Relaxed structures from a DFT study of one impact of a neutral 25 eV Ar atom on bare Si0.5Ge0.5(100), with buckled dimers (p(2×2)); incident along the normal, on a line that passes 0.80 Å from Ge at the top and 1.81 Å from Ge 1.5 Å below the top

They can include metastable forms, forms that only their symmetry keeps from distorting, and reference structures, such as a clean host or a free molecule. Many lattices were held, and may come from another functional. Learned potentials proposed many of the starting structures, and made any amorphous part.

A slab (56 Ge, 32 H and 56 Si atoms), relaxed in r2SCAN with the first 64 atoms held:
144
Lattice="11.0667 11.0667 0 -11.0667 11.0667 0 0 0 23.5" pbc="T T F"
H -0.809 1.954 2.036
H 0.807 3.582 2.037
H -3.584 4.721 2.046
H 1.93 4.685 2.029
H -1.934 6.326 2.044
H 3.584 6.371 2
H -6.343 7.488 2.036
H -0.83 7.505 2.044
H 4.724 7.489 2.036
H -4.725 9.119 2.042
H 0.831 9.102 2.049
H 6.342 9.119 2.042
H -9.139 10.234 2.016
H -3.599 10.225 2.018
H 1.928 10.234 2.016
H 7.467 10.225 2.018
H -7.469 11.909 2.015
H -1.946 11.907 2.006
H 3.598 11.909 2.015
H 9.121 11.907 2.006
H -6.363 12.983 2.021
H -0.809 13.021 2.036
H 4.704 12.983 2.021
H 0.807 14.649 2.037
H -4.695 14.666 2.016
H 6.372 14.666 2.016
H -3.584 15.788 2.046
H 1.93 15.752 2.029
H -1.934 17.393 2.044
H 3.584 17.437 2
H -0.83 18.571 2.044
H 0.831 20.168 2.049
Si 0 2.767 2.959
Si -2.767 5.533 2.959
Ge 2.767 5.533 2.959
Si -5.533 8.3 2.959
Si 0 8.3 2.959
Si 5.533 8.3 2.959
Ge -8.3 11.067 2.959
Ge -2.767 11.067 2.959
Ge 2.767 11.067 2.959
Ge 8.3 11.067 2.959
Ge -5.533 13.833 2.959
Si 0 13.833 2.959
Ge 5.533 13.833 2.959
Si -2.767 16.6 2.959
Ge 2.767 16.6 2.959
Si 0 19.367 2.959
Si 1.383 1.383 4.343
Ge -1.383 4.15 4.343
Si 4.15 4.15 4.343
Si -4.15 6.917 4.343
Si 1.383 6.917 4.343
Si 6.917 6.917 4.343
Ge -6.917 9.683 4.343
Ge -1.383 9.683 4.343
Ge 4.15 9.683 4.343
Ge 9.683 9.683 4.343
Ge -4.15 12.45 4.343
Si 1.383 12.45 4.343
Ge 6.917 12.45 4.343
Ge -1.383 15.217 4.343
Si 4.15 15.217 4.343
Si 1.383 17.983 4.343
Si 2.716 2.831 5.667
Si 0.048 5.521 5.695
Si -2.812 8.322 5.68
Ge 2.759 8.256 5.742
Si 8.255 8.322 5.68
Si -5.523 11.064 5.713
Si 5.544 11.064 5.713
Si 2.716 13.897 5.667
Ge -5.528 16.584 5.726
Si 0.048 16.587 5.695
Ge 5.539 16.584 5.727
Ge 2.759 19.323 5.742
Ge 0.003 0.029 5.768
Ge 0.002 11.096 5.768
Ge -2.728 13.784 5.791
Ge 8.339 13.784 5.791
Ge -1.414 6.908 6.963
Ge -6.964 12.48 6.973
Ge 4.103 12.48 6.973
Ge -1.414 17.974 6.963
Si 1.347 4.138 7.134
Si -9.667 9.669 7.051
Si 1.4 9.669 7.051
Si -4.129 15.192 7.063
Si 1.347 15.205 7.134
Si 6.937 15.192 7.063
Si -1.34 1.381 7.24
Ge -6.895 6.9 7.232
Ge 4.172 6.9 7.232
Ge -4.172 9.68 7.163
Ge 6.895 9.68 7.163
Si -1.34 12.448 7.24
Si -2.789 5.534 8.32
Si -8.305 11.052 8.318
Si 2.762 11.052 8.318
Si -2.789 16.6 8.32
Ge -0.013 8.298 8.413
Ge -5.531 13.831 8.446
Ge 5.536 13.831 8.446
Ge -0.013 19.365 8.413
Si 0.036 2.764 8.574
Ge 2.718 5.489 8.629
Si -5.526 8.306 8.63
Si 5.54 8.306 8.63
Si 0.036 13.83 8.574
Ge 2.718 16.556 8.629
Ge -2.719 11.041 8.653
Ge 8.348 11.041 8.653
Ge -1.416 4.268 9.829
Si -4.081 6.823 9.805
Si -6.967 9.806 9.793
Si 4.099 9.806 9.792
Si -9.614 12.338 9.798
Si 1.452 12.338 9.798
Ge -1.416 15.335 9.829
Si -4.081 17.89 9.805
Si -1.465 9.477 10.003
Si -1.465 20.543 10.003
Ge 1.505 7.099 10.069
Ge -4.01 12.604 10.084
Ge 7.057 12.604 10.084
Ge -7.064 15.035 10.092
Ge 4.002 15.035 10.092
Ge 1.505 18.166 10.069
Si -0.655 6.375 10.626
Si 0.619 10.306 10.573
Si -6.166 11.835 10.606
Si 4.9 11.835 10.606
Si -4.914 15.847 10.597
Si 6.153 15.847 10.597
Si -0.655 17.442 10.626
Si 0.619 21.373 10.573
Ge -3.122 3.384 11.545
Ge -2.458 7.777 11.48
Ge -8.621 8.947 11.487
Ge 2.446 8.947 11.487
Ge -7.987 13.194 11.534
Ge 3.08 13.194 11.534
Ge -3.122 14.451 11.545
Ge -2.458 18.843 11.48

A slab after an impact (56 Ge, 32 H and 56 Si atoms, net moment 1.9 μB), relaxed in r2SCAN with the first 64 atoms held:
144
Lattice="11.0667 11.0667 0 -11.0667 11.0667 0 0 0 23.5" pbc="T T F"
H -0.809 1.954 2.036
H 0.807 3.582 2.037
H -3.584 4.721 2.046
H 1.93 4.685 2.029
H -1.934 6.326 2.044
H 3.584 6.371 2
H -6.343 7.488 2.036
H -0.83 7.505 2.044
H 4.724 7.489 2.036
H -4.725 9.119 2.042
H 0.831 9.102 2.049
H 6.342 9.119 2.042
H -9.139 10.234 2.016
H -3.599 10.225 2.018
H 1.928 10.234 2.016
H 7.467 10.225 2.018
H -7.469 11.909 2.015
H -1.946 11.907 2.006
H 3.598 11.909 2.015
H 9.121 11.907 2.006
H -6.363 12.983 2.021
H -0.809 13.021 2.036
H 4.704 12.983 2.021
H 0.807 14.649 2.037
H -4.695 14.666 2.016
H 6.372 14.666 2.016
H -3.584 15.788 2.046
H 1.93 15.752 2.029
H -1.934 17.393 2.044
H 3.584 17.437 2
H -0.83 18.571 2.044
H 0.831 20.168 2.049
Si 0 2.767 2.959
Si -2.767 5.533 2.959
Ge 2.767 5.533 2.959
Si -5.533 8.3 2.959
Si 0 8.3 2.959
Si 5.533 8.3 2.959
Ge -8.3 11.067 2.959
Ge -2.767 11.067 2.959
Ge 2.767 11.067 2.959
Ge 8.3 11.067 2.959
Ge -5.533 13.833 2.959
Si 0 13.833 2.959
Ge 5.533 13.833 2.959
Si -2.767 16.6 2.959
Ge 2.767 16.6 2.959
Si 0 19.367 2.959
Si 1.383 1.383 4.343
Ge -1.383 4.15 4.343
Si 4.15 4.15 4.343
Si -4.15 6.917 4.343
Si 1.383 6.917 4.343
Si 6.917 6.917 4.343
Ge -6.917 9.683 4.343
Ge -1.383 9.683 4.343
Ge 4.15 9.683 4.343
Ge 9.683 9.683 4.343
Ge -4.15 12.45 4.343
Si 1.383 12.45 4.343
Ge 6.917 12.45 4.343
Ge -1.383 15.217 4.343
Si 4.15 15.217 4.343
Si 1.383 17.983 4.343
Si 2.731 2.812 5.666
Si 0.03 5.526 5.677
Si -2.83 8.322 5.672
Ge 2.752 8.28 5.736
Si 8.281 8.291 5.673
Si -5.534 11.08 5.732
Si 5.536 11.076 5.698
Si 2.727 13.859 5.69
Ge -5.516 16.571 5.723
Si 0.038 16.58 5.714
Ge 5.542 16.585 5.734
Ge 0.015 0.029 5.767
Ge -2.72 2.722 5.796
Ge 0.005 11.105 5.75
Ge -2.722 13.789 5.801
Ge 2.759 19.336 5.755
Ge -1.471 6.868 6.945
Si 1.362 9.668 7.046
Ge 4.079 12.404 7.043
Ge -6.959 12.495 7.04
Ge -1.444 17.927 7.024
Si 1.343 4.133 7.076
Si -9.667 9.678 7.076
Ge 6.977 9.746 7.072
Si -4.141 15.175 7.09
Si 1.363 15.2 7.134
Si 6.93 15.18 7.074
Si -1.307 1.398 7.237
Ge -6.894 6.905 7.239
Ge 4.191 6.938 7.192
Ge -4.174 9.691 7.16
Si -1.329 12.433 7.231
Ge -0.123 8.337 8.3
Si -2.819 5.521 8.366
Si 2.692 10.972 8.413
Si -8.306 11.064 8.379
Ge 5.52 13.808 8.432
Si -2.822 16.534 8.439
Ge -0.021 19.352 8.395
Ge 2.718 5.479 8.535
Si 5.668 8.354 8.492
Si 0.069 2.782 8.574
Si -5.526 8.326 8.634
Ge -2.761 11.102 8.649
Ge 8.395 11.063 8.639
Si 0.056 13.807 8.576
Ge -5.521 13.871 8.564
Ge 2.726 16.548 8.633
Ge 1.211 6.914 9.804
Si -6.949 9.811 9.831
Si 4.269 9.763 9.767
Si -3.988 18.048 9.825
Ge -1.497 4.14 9.88
Si -4.044 6.914 9.857
Si -1.417 9.539 9.91
Si 1.538 12.417 9.875
Si -9.527 12.458 9.855
Ge -1.486 15.17 9.909
Ge 7.035 12.583 10.041
Ge 1.408 18.119 9.998
Si -1.354 20.607 9.97
Ge 4.064 4.089 10.077
Ge 4.114 15.087 10.058
Ge -3.86 12.747 10.175
Si -4.84 4.872 10.624
Si -0.864 6.261 10.621
Si -10.356 10.413 10.574
Si 4.912 11.838 10.598
Si -6.094 11.925 10.555
Si 0.522 10.522 10.724
Si -0.77 17.338 10.656
Ge 5.022 6.28 10.772
Ge 2.136 8.757 11.055
Ge -3.184 3.311 11.55
Ge -2.436 7.905 11.462
Ge -8.656 8.917 11.465
Ge -7.882 13.298 11.549
Ge 3.173 13.284 11.546
Ge -2.378 18.963 11.494
Si 4.311 8.436 11.855
